Relaxed structures from a DFT study of gaseous AsH2(NHMe); name: (methylamino)arsine

They can include metastable forms and fragments. An ion may have rearranged or come apart. Learned potentials proposed many of the starting structures.

The neutral form of AsH2(NHMe) (1 As, 1 C, 6 H and 1 N atoms, singlet), relaxed in ωB97X-D3(BJ):
9
pbc="F F F"
As -0.084 -1.794 -0.134
H 0.249 -1.699 1.346
H 1.363 -1.459 -0.521
C -0.01 1.035 0.094
N -0.829 -0.116 -0.255
H -0.594 1.954 -0.011
H 0.901 1.128 -0.514
H 0.296 0.951 1.14
H -1.293 0 -1.145

The cation of AsH2(NHMe) (1 As, 1 C, 6 H and 1 N atoms, charge +1, doublet), relaxed in ωB97X-D3(BJ):
9
pbc="F F F"
As -0.645 -1.607 0.147
H 0.791 -1.948 0.453
H -0.83 -2.215 -1.22
C 0.38 1.096 0.379
N -0.379 0.114 -0.375
H -0.299 1.761 0.921
H 0.959 1.698 -0.328
H 1.054 0.599 1.076
H -1.033 0.501 -1.053

The neutral form of AsH(NHMe) (1 As, 1 C, 5 H and 1 N atoms, doublet), relaxed in ωB97X-D3(BJ):
8
pbc="F F F"
As -1.264 -0.108 1.431
H -0.465 -0.243 2.721
C 0.125 0.099 -1.041
N 0.214 -0.204 0.374
H 0.871 -0.47 -1.604
H 0.263 1.165 -1.26
H -0.861 -0.194 -1.41
H 1.117 -0.045 0.79

The cation of AsH(NHMe) (1 As, 1 C, 5 H and 1 N atoms, charge +1, singlet), relaxed in ωB97X-D3(BJ):
8
pbc="F F F"
As 1.86 -0.827 0.123
H 0.863 -1.976 0.145
C -0.82 0.281 -0.05
N 0.643 0.391 0.006
H -1.173 0.723 -0.983
H -1.11 -0.766 -0.002
H -1.249 0.826 0.793
H 0.985 1.348 -0.031

The anion of AsH(NHMe) (1 As, 1 C, 5 H and 1 N atoms, charge -1, singlet), relaxed in ωB97X-D3(BJ):
8
pbc="F F F"
As 1.533 -1.288 0.331
H 0.987 -0.988 1.756
C -0.769 0.255 -0.366
N 0.669 0.192 -0.529
H -1.195 1.113 -0.912
H -1.21 -0.661 -0.771
H -1.099 0.326 0.688
H 1.085 1.052 -0.197
